Relaxed surfaces of HfTiGa4 (I-4m2)

Miller indices refer to the conventional cell with roughly a = 3.9 Å, c = 24.6 Å. A slab's termination, or an adsorbate's site, needn't be the most stable one. Unless it was free, the lattice is the bulk crystal's, which may come from another functional.

A (116) slab (32 Ga, 8 Hf and 8 Ti atoms), relaxed in RPBE:
48
Lattice="5.7205 0 0 0 15.2746 0 0 0 22.3828" pbc="T T F"
Ga 0.059 5.36 7.349
Ga 1.475 7.959 7.289
Ga 4.388 7.974 7.331
Ga 5.658 0.374 7.406
Ga 2.778 0.343 7.458
Ga 4.182 2.91 7.528
Ga 2.987 10.798 7.51
Ga 1.388 13.108 7.456
Hf 0.116 10.482 7.712
Ti 1.349 2.733 7.759
Hf 2.876 5.513 7.818
Ti 4.308 13.271 7.921
Ga 4.316 6.465 9.947
Hf 2.879 8.927 9.868
Ti 4.237 1.179 10.01
Ga 2.849 3.678 9.963
Ga 1.384 6.496 9.967
Ga 4.284 11.483 9.976
Ga 0.039 14.125 9.997
Ga 2.829 14.089 9.974
Ga 1.394 1.34 10.063
Hf 5.682 3.981 10.072
Ga 0.015 9.095 10.082
Ti 1.452 11.699 10.123
Ga 0.015 2.173 12.301
Hf 5.682 7.287 12.311
Ga 1.394 9.927 12.319
Ti 1.452 14.844 12.26
Ga 1.384 4.772 12.416
Ga 4.316 4.803 12.436
Ga 2.849 7.59 12.419
Ti 4.237 10.088 12.373
Ga 0.039 12.418 12.386
Ga 2.829 12.454 12.409
Ga 4.284 15.06 12.407
Hf 2.879 2.341 12.514
Ti 4.308 13.271 14.461
Hf 2.876 5.755 14.565
Ti 1.349 8.535 14.624
Hf 0.116 0.785 14.67
Ga 2.987 0.47 14.872
Ga 4.182 8.358 14.854
Ga 2.778 10.924 14.925
Ga 1.388 13.434 14.927
Ga 0.059 5.908 15.034
Ga 5.658 10.894 14.977
Ga 1.475 3.309 15.093
Ga 4.388 3.294 15.052

A (116) slab with N added as an adsorbate (32 Ga, 8 Hf, 1 N and 8 Ti atoms), relaxed in RPBE with the first 24 atoms held:
49
Lattice="5.7205 0 0 0 15.2746 0 0 0 22.3828" pbc="T T F"
Ga 1.475 7.959 6.039
Ga 0.059 5.36 6.099
Ga 4.388 7.974 6.081
Ga 2.778 0.343 6.208
Ga 5.658 0.374 6.156
Ga 1.388 13.108 6.206
Ga 4.182 2.91 6.278
Ga 2.987 10.798 6.26
Ti 1.349 2.733 6.509
Hf 0.116 10.482 6.462
Hf 2.876 5.513 6.568
Ti 4.308 13.271 6.671
Hf 2.879 8.927 8.618
Ga 2.849 3.678 8.713
Ga 1.384 6.496 8.717
Ga 4.316 6.465 8.697
Ga 4.284 11.483 8.726
Ga 0.039 14.125 8.747
Ga 2.829 14.089 8.724
Ti 4.237 1.179 8.76
Ga 1.394 1.34 8.813
Hf 5.682 3.981 8.822
Ga 0.015 9.095 8.832
Ti 1.452 11.699 8.873
Ti 1.458 14.854 11.004
Ga 0.016 2.187 11.054
Hf 5.695 7.27 11.089
Ga 2.864 7.559 11.131
Ga 1.382 9.914 11.058
Ti 4.201 10.088 11.149
Ga 2.845 12.488 11.141
Hf 2.882 2.354 11.248
Ga 1.406 4.77 11.16
Ga 4.318 4.791 11.18
Ga 0.053 12.404 11.152
Ga 4.292 15.073 11.152
Ti 4.336 13.316 13.207
Hf 0.123 0.799 13.424
Hf 2.894 5.779 13.412
Ti 1.566 8.639 13.498
Ga 2.996 0.499 13.644
Ga 0.041 5.655 13.644
Ga 4.492 8.476 13.612
Ga 2.812 11.086 13.618
Ga 1.417 13.504 13.674
Ga 1.52 3.246 13.896
Ga 4.364 3.209 13.863
Ga 5.709 11.022 13.901
N 2.822 7.584 14.371

A (116) slab with N added as an adsorbate (32 Ga, 8 Hf, 1 N and 8 Ti atoms), relaxed in RPBE with the first 24 atoms held:
49
Lattice="5.7205 0 0 0 15.2746 0 0 0 22.3828" pbc="T T F"
Ga 1.475 7.959 6.039
Ga 0.059 5.36 6.099
Ga 4.388 7.974 6.081
Ga 2.778 0.343 6.208
Ga 5.658 0.374 6.156
Ga 1.388 13.108 6.206
Ga 4.182 2.91 6.278
Ga 2.987 10.798 6.26
Ti 1.349 2.733 6.509
Hf 0.116 10.482 6.462
Hf 2.876 5.513 6.568
Ti 4.308 13.271 6.671
Hf 2.879 8.927 8.618
Ga 2.849 3.678 8.713
Ga 1.384 6.496 8.717
Ga 4.316 6.465 8.697
Ga 4.284 11.483 8.726
Ga 0.039 14.125 8.747
Ga 2.829 14.089 8.724
Ti 4.237 1.179 8.76
Ga 1.394 1.34 8.813
Hf 5.682 3.981 8.822
Ga 0.015 9.095 8.832
Ti 1.452 11.699 8.873
Hf 5.668 7.291 11.041
Ti 1.455 14.84 11.001
Ga 0.038 2.18 11.075
Ga 1.402 9.902 11.074
Ti 4.239 10.104 11.091
Ga 0.045 12.409 11.137
Hf 2.906 2.347 11.229
Ga 1.354 4.766 11.231
Ga 4.272 4.838 11.188
Ga 2.834 7.562 11.199
Ga 2.822 12.45 11.159
Ga 4.283 15.058 11.158
Ti 4.307 13.259 13.206
Hf 0.107 0.743 13.429
Ga 4.239 8.459 13.426
Hf 2.79 5.739 13.488
Ti 1.377 8.48 13.527
Ga 2.975 0.463 13.626
Ga 2.797 10.95 13.71
Ga 1.386 13.429 13.653
Ga 1.518 3.159 13.816
Ga 5.666 10.922 13.793
Ga 4.371 3.161 13.872
Ga 5.506 5.961 14.016
N 1.463 6.862 14.519
